Relaxed structures: P63/mmc MoS2(0001) on P-3m1 SnS2(0001)

4 cells of MoS2(0001) on 3 of SnS2(0001), with [2-1-10] along [1-100]; the film is strained by −0.1% and −0.1% in the plane and +0.6% along its normal. The learned potential PET-MAD placed the film on the substrate, for up to three pairs of terminations. DFT then relaxed up to 6 Å on each side of the interface, with the rest of the substrate held and the rest of the film rigid, and the same atoms of each slab alone.

The interface (16 Mo, 56 S and 12 Sn atoms), relaxed in r2SCAN+rVV10:
84
Lattice="0 6.3461 0 -5.4959 -3.1731 0 0 0 60.48" pbc="T T F"
S -3.662 -2.113 7.426
S -5.494 1.06 7.426
S -1.83 1.06 7.426
Sn -5.494 -3.17 8.89
Sn -3.662 0.003 8.89
Sn -1.83 3.176 8.89
S -1.832 -1.055 10.353
S -3.664 2.118 10.353
S 0 2.118 10.353
S -3.664 -2.115 13.35
S -1.832 1.058 13.35
S 0 4.231 13.35
Sn -3.664 0 14.814
Sn 0 0 14.814
Sn -1.832 3.173 14.814
S -1.832 -1.058 16.278
S -3.664 2.115 16.278
S 0 2.115 16.278
S -3.664 -2.115 19.279
S -1.832 1.058 19.279
S 0 4.231 19.279
Sn -3.664 0 20.742
Sn 0 0 20.742
Sn -1.832 3.173 20.742
S -1.832 -1.058 22.206
S -3.664 2.115 22.206
S 0 2.115 22.206
S -3.667 -2.093 25.192
S -1.837 1.085 25.181
S -0.007 4.254 25.19
Sn -3.668 0.027 26.648
Sn -0.006 0.027 26.648
Sn -1.837 3.194 26.653
S -1.836 -1.024 28.106
S -3.667 2.135 28.116
S -0.008 2.136 28.115
S -4.615 -0.266 31.405
S -1.873 1.313 31.397
S -4.629 2.906 31.404
S -1.874 4.476 31.411
Mo -3.706 -1.858 32.96
Mo -0.961 -0.275 32.958
Mo -3.705 1.319 32.956
Mo -0.954 2.898 32.958
S -4.618 -0.269 34.514
S -1.874 1.313 34.512
S -4.625 2.902 34.513
S -1.873 4.483 34.515
S -3.707 -1.855 37.608
S -0.959 -0.269 37.608
S -3.707 1.318 37.608
S -0.959 2.904 37.608
Mo -4.623 -0.27 39.165
Mo -1.875 1.317 39.165
Mo -4.623 2.903 39.165
Mo -1.875 4.49 39.165
S -3.708 -1.857 40.722
S -0.96 -0.27 40.722
S -3.708 1.316 40.722
S -0.96 2.903 40.722
S -4.632 -0.286 43.85
S -1.884 1.301 43.85
S -4.632 2.887 43.85
S -1.884 4.474 43.85
Mo -3.716 -1.872 45.407
Mo -0.968 -0.285 45.407
Mo -3.716 1.301 45.407
Mo -0.968 2.888 45.407
S -4.632 -0.285 46.964
S -1.884 1.301 46.964
S -4.632 2.888 46.964
S -1.884 4.474 46.964
S -3.716 -1.869 50.013
S -0.968 -0.283 50.013
S -3.716 1.304 50.013
S -0.968 2.89 50.013
Mo -4.631 -0.286 51.569
Mo -1.883 1.301 51.569
Mo -4.631 2.887 51.569
Mo -1.883 4.474 51.569
S -3.715 -1.871 53.125
S -0.967 -0.285 53.125
S -3.715 1.302 53.125
S -0.967 2.888 53.125

The strained slab of P63/mmc MoS2(0001) alone (16 Mo and 32 S atoms), relaxed in r2SCAN+rVV10:
48
Lattice="0 6.3461 0 -5.4959 -3.1731 0 0 0 35.84" pbc="T T F"
S -4.624 -0.263 7.081
S -1.876 1.325 7.08
S -4.624 2.911 7.081
S -1.876 4.497 7.081
Mo -3.709 -1.85 8.636
Mo -0.961 -0.263 8.636
Mo -3.709 1.324 8.636
Mo -0.961 2.91 8.636
S -4.624 -0.262 10.191
S -1.876 1.324 10.191
S -4.624 2.911 10.191
S -1.876 4.497 10.191
S -3.707 -1.849 13.242
S -0.959 -0.263 13.242
S -3.707 1.324 13.242
S -0.959 2.91 13.242
Mo -4.623 -0.264 14.799
Mo -1.875 1.323 14.799
Mo -4.623 2.909 14.799
Mo -1.875 4.496 14.799
S -3.708 -1.851 16.357
S -0.96 -0.264 16.357
S -3.708 1.322 16.357
S -0.96 2.909 16.357
S -4.632 -0.28 19.484
S -1.884 1.307 19.484
S -4.632 2.893 19.484
S -1.884 4.48 19.484
Mo -3.716 -1.866 21.041
Mo -0.968 -0.279 21.041
Mo -3.716 1.307 21.041
Mo -0.968 2.894 21.041
S -4.632 -0.279 22.598
S -1.884 1.307 22.598
S -4.632 2.894 22.598
S -1.884 4.48 22.598
S -3.716 -1.863 25.647
S -0.968 -0.277 25.647
S -3.716 1.31 25.647
S -0.968 2.896 25.647
Mo -4.631 -0.28 27.203
Mo -1.883 1.307 27.203
Mo -4.631 2.893 27.203
Mo -1.883 4.48 27.203
S -3.715 -1.865 28.759
S -0.967 -0.279 28.759
S -3.715 1.308 28.759
S -0.967 2.894 28.759
